Relaxed structures from a DFT study of Te on Si's site at the quadruple Shockley stacking fault (4,4) on (0001) in SiC (P63mc); 4H polytype

They can include metastable forms, forms that only their symmetry keeps from distorting, and reference structures, such as a clean host or a free molecule. Many lattices were held, and may come from another functional. Learned potentials proposed many of the starting structures, and made any amorphous part.

A periodic cell with the fault and a point defect at one site (144 C, 143 Si and 1 Te atoms), relaxed in r2SCAN:
288
Lattice="9.2277 -5.3276 0 0 10.6552 0 0 0 30.1986" pbc="T T T"
Si 4.614 -2.664 0.009
Si 7.69 -2.664 0.009
Si 0 0 0.009
Si 3.076 0 0.009
Si 6.152 0 0.009
Si 1.538 2.663 0.009
Si 4.614 2.664 0.009
Si 7.69 2.664 0.009
Si 0 5.327 0.009
Si 3.076 5.327 0.009
Si 6.152 5.327 0.009
Si 1.538 7.991 0.009
C 4.614 -2.664 1.899
C 7.69 -2.664 1.899
C 0 0 1.899
C 3.076 0 1.899
C 6.152 0 1.899
C 1.538 2.664 1.899
C 4.614 2.664 1.899
C 7.69 2.664 1.899
C 0 5.327 1.899
C 3.076 5.327 1.899
C 6.152 5.327 1.899
C 1.538 7.991 1.899
Si 6.152 -3.552 2.524
Si 1.538 -0.888 2.525
Si 4.614 -0.888 2.525
Si 7.69 -0.888 2.525
Si 0 1.775 2.525
Si 3.076 1.776 2.525
Si 6.152 1.775 2.525
Si 1.538 4.439 2.525
Si 4.614 4.439 2.525
Si 7.69 4.439 2.525
Si 0 7.103 2.524
Si 3.076 7.103 2.525
C 6.152 -3.552 4.409
C 1.538 -0.888 4.409
C 4.614 -0.888 4.409
C 7.69 -0.888 4.409
C 0 1.775 4.409
C 3.076 1.776 4.409
C 6.152 1.775 4.409
C 1.538 4.44 4.409
C 4.614 4.44 4.409
C 7.69 4.439 4.409
C 0 7.103 4.409
C 3.076 7.104 4.409
Si 7.69 -4.44 5.042
Si 3.076 -1.775 5.041
Si 6.152 -1.776 5.042
Si 1.539 0.888 5.042
Si 4.614 0.888 5.042
Si 7.69 0.888 5.042
Si 0.001 3.551 5.041
Si 3.076 3.551 5.042
Si 6.151 3.551 5.041
Si 1.538 6.216 5.042
Si 4.614 6.216 5.042
Si 0 8.879 5.042
C 7.689 -4.44 6.933
C 3.076 -1.774 6.931
C 6.152 -1.776 6.932
C 1.539 0.889 6.933
C 4.613 0.888 6.933
C 7.69 0.888 6.933
C 0.002 3.551 6.931
C 3.076 3.551 6.933
C 6.15 3.551 6.931
C 1.538 6.216 6.933
C 4.614 6.216 6.933
C 0 8.879 6.933
Si 6.152 -3.552 7.559
Si 1.537 -0.887 7.558
Si 4.615 -0.887 7.558
Si 7.692 -0.889 7.556
Si 0.001 1.775 7.558
Si 3.076 1.776 7.563
Si 6.151 1.775 7.558
Si 1.539 4.44 7.558
Si 4.613 4.44 7.558
Si 7.688 4.438 7.556
Si 0 7.103 7.559
Si 3.076 7.106 7.556
C 6.152 -3.552 9.446
C 1.535 -0.886 9.443
C 4.617 -0.886 9.443
C 7.696 -0.891 9.439
C 0 1.773 9.443
C 6.152 1.773 9.443
C 1.541 4.441 9.443
C 4.611 4.441 9.443
C 7.684 4.436 9.439
C 0 7.104 9.446
C 3.076 7.11 9.439
C 3.076 1.776 9.454
Si 4.613 -2.66 10.071
Si 7.693 -2.665 10.071
Si 3.076 -0.007 10.073
Si 6.16 -0.005 10.063
Si 1.532 2.667 10.073
Si 4.62 2.667 10.074
Si 7.686 2.662 10.071
Si 0.003 5.325 10.071
Si 3.076 5.337 10.064
Si 6.149 5.326 10.071
Si 9.22 5.323 10.063
Si 1.539 7.995 10.071
C 6.167 -0.009 11.943
C 3.076 5.346 11.943
C 9.213 5.319 11.943
C 4.616 -2.66 11.96
C 7.692 -2.668 11.96
C 3.076 -0.015 11.966
C 1.525 2.671 11.966
C 4.627 2.671 11.965
C 7.688 2.66 11.96
C 0.005 5.328 11.96
C 6.147 5.328 11.96
C 1.535 7.995 11.96
Si 6.158 -1.782 12.581
Si 9.223 -1.773 12.583
Si 1.527 0.882 12.562
Si 4.625 0.881 12.563
Si 7.698 0.885 12.58
Si 9.221 3.546 12.581
Si 3.076 3.564 12.563
Si 6.157 3.555 12.583
Si 1.536 6.224 12.581
Si 4.615 6.224 12.58
Si 7.682 6.212 12.58
Si 3.076 8.874 12.583
C 3.076 -1.766 14.482
C 6.181 -1.805 14.471
C 1.29 0.745 14.464
C 4.863 0.742 14.464
C 7.729 0.876 14.47
C 0.009 3.547 14.482
C 6.142 3.546 14.482
C 9.199 3.524 14.471
C 3.075 3.84 14.464
C 7.651 6.204 14.471
C 1.528 6.255 14.471
C 4.624 6.255 14.47
Te 3.077 1.776 14.758
Si 6.152 -3.552 15.1
Si 9.145 -3.556 15.129
Si 4.66 -0.959 15.129
Si 7.692 -0.89 15.107
Si 6.235 1.77 15.129
Si 7.686 4.437 15.107
Si 1.5 4.515 15.129
Si 4.651 4.514 15.129
Si 0 7.104 15.1
Si 3.076 7.107 15.107
Si 1.492 9.697 15.129
C 6.152 -3.552 17.002
C 9.216 -3.548 17.011
C 4.616 -0.901 17.011
C 7.687 -0.887 17.004
C 3.076 1.776 17.017
C 6.164 1.78 17.011
C 1.529 4.448 17.011
C 4.623 4.447 17.011
C 7.692 4.441 17.004
C 0 7.103 17.002
C 3.076 7.1 17.004
C 1.536 9.755 17.011
Si 6.157 -1.781 17.635
Si 9.222 -1.773 17.636
Si 1.527 0.881 17.62
Si 4.626 0.881 17.62
Si 7.696 0.886 17.635
Si 9.223 3.547 17.635
Si 3.076 3.565 17.62
Si 6.158 3.555 17.636
Si 1.536 6.222 17.635
Si 4.616 6.222 17.635
Si 7.684 6.214 17.635
Si 3.076 8.872 17.636
C 6.154 -1.778 19.52
C 1.538 0.887 19.51
C 4.615 0.887 19.51
C 7.692 0.887 19.52
C -0.001 3.552 19.52
C 3.076 3.552 19.509
C 6.153 3.552 19.519
C 9.227 3.55 19.52
C 1.538 6.217 19.52
C 4.615 6.217 19.52
C 7.688 6.215 19.52
C 3.076 8.878 19.52
Si 4.615 -2.664 20.148
Si 7.69 -2.665 20.148
Si 3.076 0 20.14
Si 6.153 -0.001 20.143
Si 1.538 2.664 20.14
Si 4.614 2.664 20.14
Si 7.69 2.663 20.148
Si 0.001 5.328 20.148
Si 3.076 5.329 20.143
Si 6.151 5.328 20.148
Si 1.538 7.992 20.148
Si -0.001 10.654 20.143
C 4.614 -2.664 22.032
C 7.69 -2.664 22.032
C 0.001 0 22.029
C 3.076 0 22.027
C 6.152 0 22.029
C 1.539 2.663 22.027
C 4.614 2.663 22.027
C 7.69 2.663 22.032
C 0.001 5.327 22.032
C 3.076 5.327 22.029
C 6.152 5.328 22.032
C 1.538 7.991 22.032
Si 6.152 -3.552 22.659
Si 1.539 -0.888 22.657
Si 4.614 -0.888 22.657
Si 7.69 -0.888 22.658
Si 0.001 1.776 22.657
Si 3.076 1.775 22.655
Si 6.152 1.776 22.657
Si 1.539 4.439 22.657
Si 4.614 4.439 22.657
Si 7.69 4.44 22.658
Si 0.001 7.103 22.659
Si 3.076 7.103 22.658
C 6.152 -3.552 24.543
C 1.539 -0.888 24.542
C 4.614 -0.888 24.542
C 7.69 -0.888 24.543
C 0.001 1.776 24.542
C 3.076 1.775 24.541
C 6.152 1.776 24.542
C 1.539 4.439 24.542
C 4.614 4.439 24.542
C 7.691 4.44 24.543
C 0.001 7.103 24.543
C 3.076 7.103 24.543
Si 7.69 -4.44 25.174
Si 3.076 -1.776 25.174
Si 6.152 -1.776 25.174
Si 1.539 0.888 25.174
Si 4.614 0.888 25.174
Si 7.69 0.888 25.174
Si 0.001 3.551 25.174
Si 3.077 3.551 25.174
Si 6.152 3.551 25.174
Si 1.539 6.215 25.174
Si 4.614 6.215 25.174
Si 0.001 8.879 25.174
C 7.69 -4.44 27.065
C 3.076 -1.776 27.065
C 6.152 -1.776 27.065
C 1.538 0.888 27.065
C 4.614 0.888 27.065
C 7.69 0.888 27.065
C 0 3.551 27.065
C 3.076 3.551 27.065
C 6.152 3.551 27.065
C 1.539 6.215 27.065
C 4.614 6.215 27.065
C 0.001 8.879 27.065
Si 6.152 -3.552 27.69
Si 1.538 -0.888 27.69
Si 4.614 -0.888 27.69
Si 7.69 -0.888 27.69
Si 0.001 1.775 27.69
Si 3.076 1.775 27.69
Si 6.152 1.776 27.69
Si 1.539 4.439 27.69
Si 4.614 4.439 27.69
Si 7.69 4.439 27.69
Si 0.001 7.103 27.69
Si 3.076 7.103 27.69
C 6.152 -3.552 29.575
C 1.538 -0.888 29.575
C 4.614 -0.888 29.575
C 7.69 -0.888 29.575
C 0.001 1.776 29.575
C 3.076 1.776 29.575
C 6.152 1.776 29.575
C 1.538 4.439 29.575
C 4.614 4.439 29.575
C 7.69 4.439 29.575
C 0 7.103 29.575
C 3.076 7.103 29.575

A periodic cell with the fault and a point defect at one site (144 C, 143 Si and 1 Te atoms), relaxed in r2SCAN:
288
Lattice="9.2277 -5.3276 0 0 10.6552 0 0 0 30.1986" pbc="T T T"
Si 4.613 -2.664 0.009
Si 7.689 -2.664 0.009
Si -0.001 0 0.009
Si 3.075 0 0.009
Si 6.151 0 0.009
Si 1.537 2.664 0.009
Si 4.613 2.664 0.009
Si 7.689 2.664 0.009
Si -0.001 5.328 0.009
Si 3.075 5.328 0.009
Si 6.151 5.328 0.009
Si 1.537 7.991 0.009
C 4.616 -2.663 1.898
C 7.691 -2.662 1.898
C 0.001 0.001 1.897
C 3.077 0.001 1.898
C 6.154 0.002 1.898
C 1.539 2.665 1.898
C 4.616 2.665 1.898
C 7.691 2.665 1.898
C 0.002 5.329 1.898
C 3.078 5.329 1.898
C 6.153 5.329 1.898
C 1.54 7.993 1.898
Si 6.154 -3.55 2.522
Si 1.539 -0.886 2.521
Si 4.616 -0.886 2.521
Si 7.692 -0.886 2.522
Si 0.002 1.777 2.521
Si 3.078 1.777 2.522
Si 6.154 1.778 2.522
Si 1.54 4.441 2.521
Si 4.616 4.441 2.522
Si 7.692 4.441 2.522
Si 0.002 7.105 2.522
Si 3.078 7.105 2.522
C 6.156 -3.55 4.404
C 1.541 -0.885 4.404
C 4.619 -0.885 4.404
C 7.694 -0.886 4.405
C 0.004 1.777 4.404
C 3.08 1.778 4.405
C 6.156 1.779 4.405
C 1.543 4.442 4.404
C 4.618 4.442 4.405
C 7.694 4.442 4.404
C 0.004 7.106 4.404
C 3.08 7.106 4.405
Si 7.694 -4.437 5.036
Si 3.08 -1.772 5.033
Si 6.157 -1.774 5.035
Si 1.542 0.89 5.035
Si 4.619 0.891 5.035
Si 7.695 0.891 5.036
Si 0.006 3.554 5.033
Si 3.081 3.555 5.035
Si 6.157 3.555 5.036
Si 1.542 6.219 5.035
Si 4.619 6.219 5.036
Si 0.004 8.882 5.036
C 7.696 -4.437 6.926
C 3.083 -1.768 6.921
C 6.16 -1.773 6.924
C 1.545 0.891 6.924
C 4.622 0.892 6.924
C 7.698 0.891 6.925
C 0.011 3.553 6.921
C 3.084 3.556 6.924
C 6.16 3.556 6.925
C 1.545 6.22 6.924
C 4.621 6.221 6.925
C 0.006 8.883 6.926
Si 1.544 -0.884 7.548
Si 4.622 -0.884 7.547
Si 7.702 -0.888 7.544
Si 0.007 1.779 7.548
Si 3.084 1.78 7.547
Si 6.16 1.781 7.548
Si 1.546 4.444 7.547
Si 4.623 4.444 7.548
Si 3.083 7.114 7.544
Si 6.159 -3.547 7.552
Si 7.697 4.444 7.553
Si 0.008 7.107 7.552
C 6.161 -3.546 9.438
C 1.545 -0.883 9.432
C 4.627 -0.881 9.431
C 7.711 -0.891 9.424
C 0.008 1.778 9.432
C 3.085 1.78 9.431
C 6.163 1.781 9.432
C 1.552 4.447 9.431
C 4.625 4.446 9.432
C 7.699 4.444 9.44
C 0.01 7.108 9.438
C 3.085 7.122 9.424
Si 6.181 0 10.04
Si 3.091 5.352 10.04
Si 4.624 -2.655 10.062
Si 7.702 -2.661 10.062
Si 0.011 0.005 10.065
Si 3.082 0.003 10.051
Si 1.544 2.667 10.051
Si 4.624 2.669 10.055
Si 7.7 2.667 10.066
Si 0.014 5.331 10.062
Si 6.16 5.334 10.066
Si 1.547 8 10.062
C 3.083 -0.002 11.936
C 6.199 -0.007 11.911
C 1.541 2.67 11.936
C 3.094 5.371 11.911
C 4.627 -2.65 11.952
C 7.705 -2.664 11.952
C 0.014 0.007 11.956
C 4.616 2.664 11.952
C 7.701 2.669 11.954
C 0.019 5.331 11.952
C 6.163 5.334 11.954
C 1.546 8.003 11.952
Si 4.651 0.847 12.495
Si 3.06 3.603 12.495
Si 7.703 -4.438 12.583
Si 3.088 -1.77 12.58
Si 6.17 -1.774 12.576
Si 1.558 0.899 12.564
Si 7.711 0.892 12.574
Si 0.012 3.558 12.58
Si 6.163 3.557 12.575
Si 1.55 6.229 12.576
Si 4.629 6.23 12.574
Si 0.008 8.889 12.583
C 4.792 0.686 14.322
C 2.991 3.806 14.322
C 7.708 -4.445 14.475
C 6.189 -1.813 14.472
C 9.223 -1.774 14.474
C 1.537 0.886 14.465
C 7.714 0.89 14.47
C 6.154 3.552 14.456
C 4.628 6.234 14.47
C 1.525 6.265 14.472
C 0.005 8.896 14.475
C 3.076 8.873 14.474
Si 4.647 -0.974 15.087
Si 1.547 -0.889 15.116
Si 7.693 -0.888 15.104
Si 0.005 1.783 15.116
Si 6.165 1.773 15.098
Si 9.227 1.8 15.104
Si 7.692 4.44 15.095
Si 1.481 4.51 15.087
Si 4.618 4.451 15.098
Si 3.078 7.105 15.105
Si 6.173 7.089 15.104
Te 3.367 1.943 15.199
C 9.217 -3.56 17.014
C 4.608 -0.896 16.996
C 7.684 -0.895 17.003
C 6.135 1.755 17.002
C 9.216 1.773 17.004
C 1.529 4.437 16.996
C 4.588 4.434 17.002
C 7.676 4.431 16.997
C 3.067 7.101 17.003
C 6.144 7.094 17.003
C 1.527 9.761 17.014
C 3.019 1.742 17.262
Si 6.149 -1.786 17.63
Si 9.219 -1.782 17.633
Si 7.682 0.878 17.632
Si 6.133 3.54 17.621
Si 9.211 3.543 17.632
Si 1.528 6.217 17.63
Si 4.602 6.213 17.632
Si 7.674 6.204 17.632
Si 3.068 8.873 17.633
Si 1.473 0.85 17.704
Si 4.629 0.853 17.701
Si 3.054 3.58 17.701
C 6.144 -1.784 19.521
C 9.219 -1.783 19.522
C 7.68 0.878 19.523
C 6.137 3.542 19.515
C 9.212 3.544 19.523
C 1.528 6.211 19.521
C 4.601 6.211 19.523
C 7.676 6.205 19.523
C 3.066 8.874 19.522
C 1.502 0.866 19.575
C 4.613 0.87 19.564
C 3.06 3.558 19.564
Si 7.68 -2.674 20.149
Si 7.676 2.654 20.148
Si 6.137 5.319 20.148
Si 1.525 7.987 20.149
Si 3.059 -0.013 20.17
Si 6.153 -0.015 20.168
Si 9.219 -0.006 20.15
Si 1.519 2.655 20.17
Si 4.606 2.659 20.164
Si 3.064 5.335 20.168
Si 9.199 5.31 20.176
Si 4.605 7.986 20.15
C 7.681 -2.671 22.036
C 3.065 -0.009 22.05
C 6.148 -0.01 22.048
C 9.22 -0.006 22.037
C 4.605 2.658 22.046
C 7.678 2.657 22.036
C 3.065 5.328 22.048
C 6.14 5.32 22.036
C 1.528 7.987 22.036
C 4.605 7.987 22.037
C 1.526 2.658 22.05
C 9.208 5.316 22.055
Si 9.215 -3.56 22.671
Si 4.606 -0.895 22.67
Si 7.685 -0.897 22.668
Si 3.066 1.769 22.67
Si 6.144 1.768 22.668
Si 9.218 1.77 22.662
Si 1.529 4.436 22.67
Si 4.604 4.436 22.668
Si 7.674 4.43 22.671
Si 3.067 7.103 22.668
Si 6.143 7.097 22.662
Si 1.525 9.76 22.671
C 9.22 1.772 24.547
C 6.145 7.099 24.547
C 9.219 -3.557 24.553
C 4.608 -0.893 24.552
C 7.685 -0.894 24.551
C 3.069 1.772 24.553
C 6.145 1.771 24.551
C 1.531 4.436 24.552
C 4.606 4.436 24.551
C 7.679 4.433 24.554
C 3.069 7.102 24.551
C 1.53 9.762 24.553
Si 6.147 -1.781 25.18
Si 9.222 -1.78 25.183
Si 1.531 0.884 25.182
Si 4.608 0.883 25.182
Si 7.684 0.883 25.18
Si 3.069 3.548 25.182
Si 6.143 3.547 25.183
Si 9.22 3.547 25.181
Si 1.531 6.213 25.18
Si 4.607 6.212 25.18
Si 7.682 6.21 25.181
Si 3.069 8.876 25.183
C 6.148 -1.778 27.07
C 9.224 -1.778 27.071
C 1.534 0.886 27.071
C 4.61 0.885 27.071
C 7.686 0.886 27.07
C 3.072 3.55 27.071
C 6.147 3.549 27.072
C 9.223 3.549 27.07
C 1.534 6.214 27.07
C 4.61 6.214 27.07
C 7.685 6.213 27.071
C 3.072 8.878 27.071
Si 9.224 -3.554 27.694
Si 4.611 -0.89 27.694
Si 7.686 -0.89 27.694
Si 3.072 1.774 27.694
Si 6.148 1.773 27.694
Si 9.224 1.774 27.694
Si 1.534 4.438 27.694
Si 4.61 4.438 27.694
Si 7.686 4.437 27.694
Si 3.072 7.102 27.694
Si 6.148 7.101 27.694
Si 1.534 9.765 27.694
C 6.151 -3.552 29.577
C 9.227 -3.552 29.577
C 1.537 -0.888 29.577
C 4.613 -0.888 29.577
C 7.689 -0.888 29.577
C 3.075 1.776 29.577
C 6.151 1.776 29.577
C 9.227 1.776 29.577
C 1.537 4.44 29.577
C 4.613 4.44 29.577
C 7.688 4.439 29.577
C 3.075 7.103 29.577

A periodic cell with the fault and a point defect at one site (144 C, 143 Si and 1 Te atoms), relaxed in r2SCAN:
288
Lattice="9.2277 -5.3276 0 0 10.6552 0 0 0 30.1986" pbc="T T T"
Si 4.616 -2.662 0.008
Si 7.691 -2.662 0.008
Si 0.002 0.002 0.008
Si 3.078 0.002 0.008
Si 6.154 0.002 0.008
Si 1.54 2.666 0.008
Si 4.616 2.666 0.008
Si 7.691 2.665 0.008
Si 0.002 5.329 0.008
Si 3.078 5.329 0.008
Si 6.154 5.329 0.008
Si 1.54 7.993 0.008
C 4.616 -2.662 1.898
C 7.692 -2.662 1.898
C 0.002 0.002 1.898
C 3.078 0.002 1.898
C 6.154 0.002 1.898
C 1.54 2.666 1.898
C 4.616 2.666 1.898
C 7.692 2.666 1.898
C 0.002 5.33 1.898
C 3.078 5.33 1.898
C 6.154 5.33 1.898
C 1.54 7.994 1.898
Si 6.154 -3.55 2.523
Si 1.54 -0.886 2.523
Si 4.616 -0.886 2.523
Si 7.692 -0.886 2.523
Si 0.002 1.778 2.523
Si 3.078 1.778 2.523
Si 6.154 1.778 2.523
Si 1.54 4.442 2.523
Si 4.616 4.442 2.523
Si 7.692 4.442 2.523
Si 0.002 7.106 2.523
Si 3.078 7.106 2.523
C 6.155 -3.549 4.407
C 1.541 -0.885 4.407
C 4.617 -0.885 4.406
C 7.693 -0.885 4.407
C 0.003 1.778 4.407
C 3.079 1.778 4.406
C 6.155 1.778 4.406
C 1.541 4.443 4.406
C 4.617 4.442 4.406
C 7.693 4.442 4.407
C 0.003 7.106 4.407
C 3.079 7.106 4.407
Si 7.693 -4.437 5.039
Si 3.079 -1.773 5.038
Si 6.155 -1.773 5.039
Si 1.541 0.891 5.038
Si 4.617 0.891 5.038
Si 7.693 0.891 5.039
Si 0.004 3.554 5.038
Si 3.079 3.554 5.038
Si 6.155 3.554 5.038
Si 1.541 6.219 5.039
Si 4.617 6.219 5.039
Si 0.003 8.882 5.039
C 7.693 -4.437 6.93
C 3.08 -1.771 6.928
C 6.156 -1.773 6.929
C 1.542 0.891 6.929
C 4.618 0.891 6.929
C 7.695 0.891 6.929
C 0.005 3.554 6.928
C 3.08 3.555 6.929
C 6.155 3.555 6.927
C 1.542 6.219 6.929
C 4.618 6.22 6.929
C 0.004 8.882 6.93
Si 6.156 -3.548 7.556
Si 1.542 -0.885 7.553
Si 4.618 -0.884 7.553
Si 7.696 -0.886 7.552
Si 0.004 1.779 7.553
Si 3.08 1.779 7.553
Si 6.157 1.779 7.552
Si 1.542 4.443 7.553
Si 4.618 4.444 7.552
Si 7.692 4.442 7.553
Si 0.004 7.107 7.556
Si 3.08 7.109 7.552
C 6.156 -3.548 9.442
C 1.54 -0.884 9.44
C 4.619 -0.884 9.439
C 7.699 -0.887 9.436
C 0.003 1.777 9.44
C 3.08 1.779 9.441
C 6.157 1.777 9.438
C 1.543 4.443 9.439
C 4.617 4.445 9.438
C 7.689 4.44 9.437
C 0.004 7.106 9.442
C 3.08 7.113 9.436
Si 4.618 -2.659 10.064
Si 7.695 -2.662 10.065
Si 3.079 0.001 10.058
Si 6.163 -0.001 10.052
Si 1.539 2.667 10.058
Si 4.621 2.669 10.054
Si 7.692 2.665 10.064
Si 0.005 5.33 10.065
Si 3.079 5.34 10.052
Si 6.153 5.33 10.064
Si 9.223 5.326 10.054
Si 1.541 7.996 10.065
C 6.171 -0.007 11.939
C 3.078 5.349 11.939
C 9.211 5.319 11.942
C 4.617 -2.657 11.955
C 7.694 -2.665 11.956
C 3.078 0.001 11.959
C 1.539 2.666 11.959
C 4.619 2.668 11.954
C 7.689 2.662 11.954
C 0.006 5.328 11.955
C 6.149 5.329 11.954
C 1.539 7.997 11.955
Si 1.515 0.875 12.515
Si 4.638 0.879 12.511
Si 3.08 3.579 12.51
Si 6.158 -1.78 12.57
Si 9.225 -1.773 12.575
Si 7.7 0.888 12.572
Si 9.222 3.545 12.572
Si 6.158 3.557 12.573
Si 1.536 6.224 12.57
Si 4.619 6.225 12.572
Si 7.68 6.216 12.572
Si 3.077 8.877 12.574
C 1.373 0.794 14.424
C 4.764 0.814 14.416
C 3.086 3.72 14.416
C 3.074 -1.769 14.475
C 6.167 -1.785 14.466
C 7.709 0.879 14.468
C 0.004 3.548 14.475
C 9.207 3.534 14.468
C 6.149 3.551 14.473
C 1.537 6.235 14.466
C 4.614 6.238 14.468
C 7.663 6.208 14.467
Si 9.149 -3.545 15.115
Si 4.637 -0.948 15.112
Si 7.688 -0.89 15.105
Te 3.067 1.772 15.066
Si 6.218 1.787 15.113
Si 9.226 1.772 15.1
Si 7.686 4.439 15.103
Si 1.496 4.491 15.112
Si 4.656 4.493 15.113
Si 3.072 7.104 15.105
Si 6.146 7.105 15.1
Si 1.504 9.698 15.115
C 9.21 -3.559 17.004
C 4.603 -0.895 17.001
C 7.679 -0.895 17.001
C 6.14 1.769 17.002
C 9.216 1.769 16.998
C 1.526 4.436 17.001
C 4.601 4.435 17.002
C 7.676 4.433 17
C 3.063 7.099 17.001
C 6.139 7.098 16.998
C 1.522 9.757 17.004
C 3.058 1.767 17.138
Si 6.148 -1.786 17.636
Si 9.214 -1.779 17.638
Si 7.687 0.878 17.636
Si 6.144 3.548 17.638
Si 9.208 3.54 17.636
Si 1.526 6.219 17.636
Si 4.603 6.22 17.636
Si 7.669 6.206 17.637
Si 3.065 8.871 17.638
Si 1.48 0.856 17.674
Si 4.645 0.856 17.673
Si 3.063 3.596 17.673
C 6.147 -1.779 19.519
C 9.222 -1.779 19.518
C 1.525 0.882 19.536
C 4.612 0.883 19.536
C 7.684 0.884 19.518
C 6.145 3.549 19.519
C 9.22 3.548 19.519
C 3.07 3.554 19.536
C 1.532 6.214 19.519
C 4.607 6.214 19.518
C 7.681 6.212 19.52
C 3.07 8.877 19.518
Si 7.684 -2.667 20.152
Si 3.068 -0.009 20.157
Si 6.155 -0.007 20.16
Si 9.222 -0.002 20.15
Si 1.526 2.663 20.157
Si 4.614 2.665 20.16
Si 7.682 2.659 20.151
Si 3.071 5.336 20.16
Si 6.143 5.325 20.151
Si 9.212 5.32 20.161
Si 1.531 7.99 20.152
Si 4.608 7.989 20.15
C 7.686 -2.666 22.033
C 3.072 -0.002 22.036
C 6.15 -0.003 22.037
C 9.224 -0.002 22.033
C 1.533 2.662 22.036
C 4.61 2.662 22.037
C 7.685 2.662 22.033
C 3.071 5.328 22.037
C 6.147 5.326 22.033
C 9.221 5.325 22.038
C 1.534 7.99 22.033
C 4.61 7.99 22.033
Si 9.222 -3.554 22.662
Si 4.612 -0.89 22.664
Si 7.687 -0.891 22.662
Si 3.073 1.775 22.664
Si 6.149 1.774 22.662
Si 9.225 1.775 22.662
Si 1.535 4.44 22.664
Si 4.61 4.439 22.662
Si 7.685 4.437 22.664
Si 3.072 7.104 22.662
Si 6.149 7.103 22.661
Si 1.533 9.765 22.662
C 6.151 -3.552 24.544
C 9.226 -3.552 24.545
C 1.537 -0.888 24.545
C 4.613 -0.888 24.545
C 7.689 -0.888 24.545
C 3.074 1.776 24.545
C 6.151 1.776 24.545
C 9.226 1.776 24.544
C 1.537 4.44 24.546
C 4.613 4.44 24.545
C 7.688 4.439 24.545
C 3.075 7.104 24.545
Si 7.688 -4.44 25.176
Si 3.075 -1.775 25.177
Si 6.151 -1.776 25.176
Si 1.537 0.888 25.177
Si 4.613 0.888 25.176
Si 7.689 0.888 25.176
Si -0.001 3.552 25.177
Si 3.075 3.552 25.176
Si 6.151 3.552 25.177
Si 9.226 3.551 25.176
Si 1.537 6.216 25.176
Si 4.613 6.216 25.176
C 7.69 -4.439 27.066
C 3.077 -1.775 27.067
C 6.153 -1.775 27.066
C 1.539 0.889 27.067
C 4.615 0.889 27.066
C 7.691 0.889 27.066
C 0.001 3.553 27.067
C 3.077 3.553 27.066
C 6.152 3.553 27.067
C 1.539 6.217 27.066
C 4.615 6.217 27.066
C 0.001 8.88 27.066
Si 6.153 -3.551 27.691
Si 1.539 -0.887 27.691
Si 4.615 -0.887 27.691
Si 7.691 -0.887 27.691
Si 0.001 1.777 27.691
Si 3.077 1.777 27.691
Si 6.153 1.777 27.691
Si 1.539 4.441 27.691
Si 4.615 4.441 27.691
Si 7.691 4.441 27.691
Si 0.001 7.105 27.691
Si 3.077 7.105 27.691
C 6.153 -3.55 29.575
C 1.539 -0.886 29.575
C 4.615 -0.886 29.575
C 7.691 -0.886 29.575
C 0.002 1.777 29.575
C 3.077 1.777 29.575
C 6.153 1.777 29.575
C 1.54 4.441 29.575
C 4.615 4.441 29.575
C 7.691 4.441 29.575
C 0.002 7.105 29.575
C 3.077 7.105 29.575
